Relaxed structures from a DFT study of AlI2 adsorbed on Al/Ir-terminated IrAl(110)

They can include metastable forms and reference structures, such as a clean host or a free molecule. Learned potentials proposed many of the starting structures, and made any amorphous part.

A slab (Al33I2Ir32), relaxed in rev-vdW-DF2 with the first 32 atoms held:
67
Lattice="10.4141 0 0 -3.4714 9.8185 0 0 0 25" pbc="T T F"
Ir 0.868 1.227 6
Al 3.471 1.227 6
Ir 6.075 1.227 6
Al 8.678 1.227 6
Al 0 3.682 6
Ir 2.603 3.682 6
Al 5.207 3.682 6
Ir 7.81 3.682 6
Ir -0.868 6.136 6
Al 1.736 6.136 6
Ir 4.339 6.136 6
Al 6.943 6.136 6
Al -1.736 8.591 6
Ir 0.868 8.591 6
Al 3.471 8.591 6
Ir 6.075 8.591 6
Al 0 0 8.126
Ir 2.603 0 8.126
Al 5.207 0 8.126
Ir 7.81 0 8.126
Ir -0.868 2.455 8.126
Al 1.736 2.455 8.126
Ir 4.339 2.455 8.126
Al 6.943 2.455 8.126
Al -1.736 4.909 8.126
Ir 0.868 4.909 8.126
Al 3.471 4.909 8.126
Ir 6.075 4.909 8.126
Ir -2.603 7.364 8.126
Al 0 7.364 8.126
Ir 2.603 7.364 8.126
Al 5.207 7.364 8.126
Ir 0.89 1.208 10.218
Ir 6.051 1.249 10.209
Ir 2.632 3.667 10.209
Ir 7.813 3.683 10.199
Ir -0.871 6.137 10.194
Ir 4.339 6.139 10.199
Ir 0.842 8.606 10.218
Ir 6.077 8.588 10.194
Al 3.465 1.218 10.296
Al 8.675 1.227 10.267
Al 0.004 3.681 10.275
Al 5.224 3.706 10.277
Al 1.736 6.133 10.267
Al 6.941 6.134 10.263
Al -1.746 8.577 10.297
Al 3.469 8.594 10.275
Ir 7.817 0.006 12.274
Ir 9.543 2.442 12.274
Ir 0.871 4.918 12.274
Ir 6.094 4.937 12.283
Ir 7.781 7.323 12.282
Ir 2.593 7.357 12.274
Ir 4.343 2.46 12.36
Ir -0.878 9.805 12.379
Al 1.713 2.495 12.454
Al 6.952 2.46 12.509
Al -1.722 4.89 12.545
Al 3.473 4.92 12.509
Al -0.011 7.331 12.481
Al 5.185 7.371 12.545
Al 1.781 9.811 12.454
Al 6.915 9.797 12.481
Al 4.182 2.237 14.696
I 2.661 0.081 15.172
I 4.904 3.268 16.844

A slab (Al33I2Ir32), relaxed in rev-vdW-DF2 with the first 32 atoms held:
67
Lattice="10.4141 0 0 -3.4714 9.8185 0 0 0 25" pbc="T T F"
Ir 0.868 1.227 6
Al 3.471 1.227 6
Ir 6.075 1.227 6
Al 8.678 1.227 6
Al 0 3.682 6
Ir 2.603 3.682 6
Al 5.207 3.682 6
Ir 7.81 3.682 6
Ir -0.868 6.136 6
Al 1.736 6.136 6
Ir 4.339 6.136 6
Al 6.943 6.136 6
Al -1.736 8.591 6
Ir 0.868 8.591 6
Al 3.471 8.591 6
Ir 6.075 8.591 6
Al 0 0 8.126
Ir 2.603 0 8.126
Al 5.207 0 8.126
Ir 7.81 0 8.126
Ir -0.868 2.455 8.126
Al 1.736 2.455 8.126
Ir 4.339 2.455 8.126
Al 6.943 2.455 8.126
Al -1.736 4.909 8.126
Ir 0.868 4.909 8.126
Al 3.471 4.909 8.126
Ir 6.075 4.909 8.126
Ir -2.603 7.364 8.126
Al 0 7.364 8.126
Ir 2.603 7.364 8.126
Al 5.207 7.364 8.126
Ir 0.897 1.203 10.233
Ir 6.075 1.239 10.212
Ir 2.644 3.659 10.213
Ir 7.824 3.686 10.192
Ir -0.871 6.137 10.192
Ir 4.345 6.138 10.197
Ir 0.832 8.591 10.204
Ir 6.042 8.618 10.225
Al 3.464 1.217 10.295
Al 8.682 1.237 10.299
Al 0.015 3.684 10.267
Al 5.231 3.711 10.268
Al 1.732 6.108 10.254
Al 6.944 6.144 10.263
Al -1.752 8.58 10.305
Al 3.469 8.581 10.276
Ir -0.829 2.483 12.283
Ir 4.367 2.452 12.345
Ir 0.88 4.894 12.283
Ir 6.112 4.941 12.283
Ir 2.582 7.293 12.251
Ir 7.79 7.325 12.288
Al 1.763 9.736 12.278
Al 6.992 2.511 12.417
Ir -0.849 9.787 12.422
Ir 4.348 9.779 12.372
Al 1.75 2.495 12.488
Al 3.488 4.891 12.531
Al -0.023 7.283 12.496
Al 5.202 7.331 12.523
Al 6.93 9.806 12.465
Al -1.706 4.914 12.59
Al 4.481 1.491 14.484
I 6.9 0.125 15.022
I -0.93 9.718 15.273

A slab (Al33I2Ir32), relaxed in rev-vdW-DF2 with the first 32 atoms held:
67
Lattice="10.4141 0 0 -3.4714 9.8185 0 0 0 25" pbc="T T F"
Ir 0.868 1.227 6
Al 3.471 1.227 6
Ir 6.075 1.227 6
Al 8.678 1.227 6
Al 0 3.682 6
Ir 2.603 3.682 6
Al 5.207 3.682 6
Ir 7.81 3.682 6
Ir -0.868 6.136 6
Al 1.736 6.136 6
Ir 4.339 6.136 6
Al 6.943 6.136 6
Al -1.736 8.591 6
Ir 0.868 8.591 6
Al 3.471 8.591 6
Ir 6.075 8.591 6
Al 0 0 8.126
Ir 2.603 0 8.126
Al 5.207 0 8.126
Ir 7.81 0 8.126
Ir -0.868 2.455 8.126
Al 1.736 2.455 8.126
Ir 4.339 2.455 8.126
Al 6.943 2.455 8.126
Al -1.736 4.909 8.126
Ir 0.868 4.909 8.126
Al 3.471 4.909 8.126
Ir 6.075 4.909 8.126
Ir -2.603 7.364 8.126
Al 0 7.364 8.126
Ir 2.603 7.364 8.126
Al 5.207 7.364 8.126
Ir 0.864 1.229 10.215
Ir 6.077 1.223 10.204
Ir 2.613 3.69 10.192
Ir 7.852 3.653 10.215
Ir -0.863 6.136 10.205
Ir 4.339 6.136 10.192
Ir 0.831 8.617 10.223
Ir 6.071 8.579 10.192
Al 3.475 1.236 10.29
Al 8.666 1.205 10.281
Al 0.016 3.701 10.282
Al 5.229 3.691 10.263
Al 1.738 6.15 10.275
Al 6.942 6.113 10.263
Al -1.744 8.585 10.29
Al 3.459 8.584 10.275
Ir 4.384 2.496 12.269
Ir 0.897 4.935 12.294
Ir 6.088 4.9 12.282
Ir 7.786 7.309 12.27
Ir 2.607 7.361 12.285
Ir 4.324 9.782 12.292
Ir -0.848 2.44 12.354
Al 1.782 2.498 12.38
Ir -0.842 9.801 12.358
Al 6.917 9.761 12.383
Al 6.97 2.461 12.533
Al 8.681 4.881 12.532
Al 0.006 7.35 12.514
Al 1.75 9.817 12.513
Al 3.503 4.94 12.561
Al 5.188 7.323 12.561
Al -0.313 2.092 14.62
I 1.946 0.476 14.998
I 9.385 2.632 16.942

A slab (Al33I2Ir32), relaxed in rev-vdW-DF2 with the first 32 atoms held:
67
Lattice="10.4141 0 0 -3.4714 9.8185 0 0 0 25" pbc="T T F"
Ir 0.868 1.227 6
Al 3.471 1.227 6
Ir 6.075 1.227 6
Al 8.678 1.227 6
Al 0 3.682 6
Ir 2.603 3.682 6
Al 5.207 3.682 6
Ir 7.81 3.682 6
Ir -0.868 6.136 6
Al 1.736 6.136 6
Ir 4.339 6.136 6
Al 6.943 6.136 6
Al -1.736 8.591 6
Ir 0.868 8.591 6
Al 3.471 8.591 6
Ir 6.075 8.591 6
Al 0 0 8.126
Ir 2.603 0 8.126
Al 5.207 0 8.126
Ir 7.81 0 8.126
Ir -0.868 2.455 8.126
Al 1.736 2.455 8.126
Ir 4.339 2.455 8.126
Al 6.943 2.455 8.126
Al -1.736 4.909 8.126
Ir 0.868 4.909 8.126
Al 3.471 4.909 8.126
Ir 6.075 4.909 8.126
Ir -2.603 7.364 8.126
Al 0 7.364 8.126
Ir 2.603 7.364 8.126
Al 5.207 7.364 8.126
Ir 0.87 1.224 10.193
Ir 6.049 1.242 10.218
Ir 2.626 3.662 10.217
Ir 7.787 3.704 10.21
Ir -0.865 6.137 10.199
Ir 4.368 6.122 10.209
Ir 0.865 8.592 10.194
Ir 6.075 8.593 10.198
Al 3.461 1.213 10.297
Al 8.676 1.23 10.275
Al -0.003 3.681 10.267
Al 5.201 3.672 10.296
Al 1.74 6.135 10.275
Al 6.96 6.16 10.277
Al -1.737 8.588 10.263
Al 3.472 8.588 10.267
Ir -0.86 2.461 12.273
Ir 0.865 4.896 12.274
Ir -2.584 7.391 12.283
Ir 2.607 7.372 12.273
Ir -0.897 9.777 12.282
Ir 4.328 9.811 12.274
Ir 4.33 2.44 12.378
Ir 6.079 4.914 12.361
Al 10.392 0.006 12.545
Al 1.709 2.433 12.481
Al 6.988 2.447 12.454
Al -1.726 4.915 12.509
Al 3.449 4.949 12.453
Al 0.014 7.344 12.545
Al 5.21 7.374 12.509
Al 1.725 9.786 12.481
Al 5.908 4.69 14.697
I 4.388 2.533 15.172
I 6.615 5.727 16.847

A slab (Al33I2Ir32), relaxed in rev-vdW-DF2 with the first 32 atoms held:
67
Lattice="10.4141 0 0 -3.4714 9.8185 0 0 0 25" pbc="T T F"
Ir 0.868 1.227 6
Al 3.471 1.227 6
Ir 6.075 1.227 6
Al 8.678 1.227 6
Al 0 3.682 6
Ir 2.603 3.682 6
Al 5.207 3.682 6
Ir 7.81 3.682 6
Ir -0.868 6.136 6
Al 1.736 6.136 6
Ir 4.339 6.136 6
Al 6.943 6.136 6
Al -1.736 8.591 6
Ir 0.868 8.591 6
Al 3.471 8.591 6
Ir 6.075 8.591 6
Al 0 0 8.126
Ir 2.603 0 8.126
Al 5.207 0 8.126
Ir 7.81 0 8.126
Ir -0.868 2.455 8.126
Al 1.736 2.455 8.126
Ir 4.339 2.455 8.126
Al 6.943 2.455 8.126
Al -1.736 4.909 8.126
Ir 0.868 4.909 8.126
Al 3.471 4.909 8.126
Ir 6.075 4.909 8.126
Ir -2.603 7.364 8.126
Al 0 7.364 8.126
Ir 2.603 7.364 8.126
Al 5.207 7.364 8.126
Ir 0.867 1.24 10.192
Ir 6.11 1.205 10.225
Ir 2.605 3.679 10.191
Ir 7.779 3.699 10.232
Ir 4.351 6.102 10.203
Ir -0.904 6.167 10.213
Ir 0.867 8.597 10.197
Ir 6.086 8.595 10.212
Al 3.477 1.231 10.264
Al 8.686 1.234 10.299
Al -0.002 3.696 10.266
Al 5.202 3.663 10.305
Al 1.71 6.123 10.255
Al 6.935 6.124 10.297
Al -1.717 8.623 10.268
Al 3.462 8.585 10.275
Ir 2.62 0.044 12.282
Ir 4.309 2.423 12.287
Ir -0.854 2.501 12.283
Ir 0.849 4.913 12.283
Ir 2.547 7.319 12.252
Al 5.122 7.36 12.277
Ir 7.799 7.389 12.346
Al 0.034 0.066 12.418
Ir 6.04 4.915 12.424
Ir 4.296 9.812 12.369
Al 6.936 2.436 12.467
Al -1.702 4.935 12.491
Al 3.401 4.861 12.496
Al -0.021 7.371 12.53
Al 1.705 9.803 12.522
Al 1.732 2.484 12.588
Al 6.857 7.181 14.487
I 4.749 8.99 15.013
I 5.998 4.826 15.272

A slab (Al33I2Ir32), relaxed in rev-vdW-DF2 with the first 32 atoms held:
67
Lattice="10.4141 0 0 -3.4714 9.8185 0 0 0 25" pbc="T T F"
Ir 0.868 1.227 6
Al 3.471 1.227 6
Ir 6.075 1.227 6
Al 8.678 1.227 6
Al 0 3.682 6
Ir 2.603 3.682 6
Al 5.207 3.682 6
Ir 7.81 3.682 6
Ir -0.868 6.136 6
Al 1.736 6.136 6
Ir 4.339 6.136 6
Al 6.943 6.136 6
Al -1.736 8.591 6
Ir 0.868 8.591 6
Al 3.471 8.591 6
Ir 6.075 8.591 6
Al 0 0 8.126
Ir 2.603 0 8.126
Al 5.207 0 8.126
Ir 7.81 0 8.126
Ir -0.868 2.455 8.126
Al 1.736 2.455 8.126
Ir 4.339 2.455 8.126
Al 6.943 2.455 8.126
Al -1.736 4.909 8.126
Ir 0.868 4.909 8.126
Al 3.471 4.909 8.126
Ir 6.075 4.909 8.126
Ir -2.603 7.364 8.126
Al 0 7.364 8.126
Ir 2.603 7.364 8.126
Al 5.207 7.364 8.126
Ir 0.89 1.211 10.205
Ir 6.047 1.244 10.233
Ir 2.629 3.661 10.233
Ir 7.785 3.697 10.211
Ir -0.873 6.141 10.203
Ir 4.362 6.118 10.211
Ir 0.845 8.607 10.205
Ir 6.081 8.588 10.203
Al 3.475 1.232 10.272
Al 8.686 1.228 10.261
Al -0.012 3.682 10.266
Al 5.203 3.677 10.314
Al 1.734 6.144 10.261
Al 6.957 6.157 10.252
Al -1.741 8.583 10.281
Al 3.476 8.58 10.266
Ir 2.635 0.046 12.324
Ir -0.866 2.446 12.266
Ir 0.845 4.923 12.271
Ir 6.091 4.932 12.344
Ir 2.595 7.364 12.266
Ir 7.802 7.351 12.29
Ir 4.36 9.802 12.271
Al 7.013 2.419 12.444
Al 3.413 4.964 12.444
Al 10.41 0.003 12.496
Al 1.659 2.505 12.455
Ir 4.342 2.459 12.488
Al 8.679 4.884 12.548
Al 0.003 7.361 12.496
Al 5.183 7.357 12.548
Al 1.808 9.763 12.454
Al 5.368 3.913 14.345
I 3.347 1.046 14.767
I 5.339 3.869 16.828
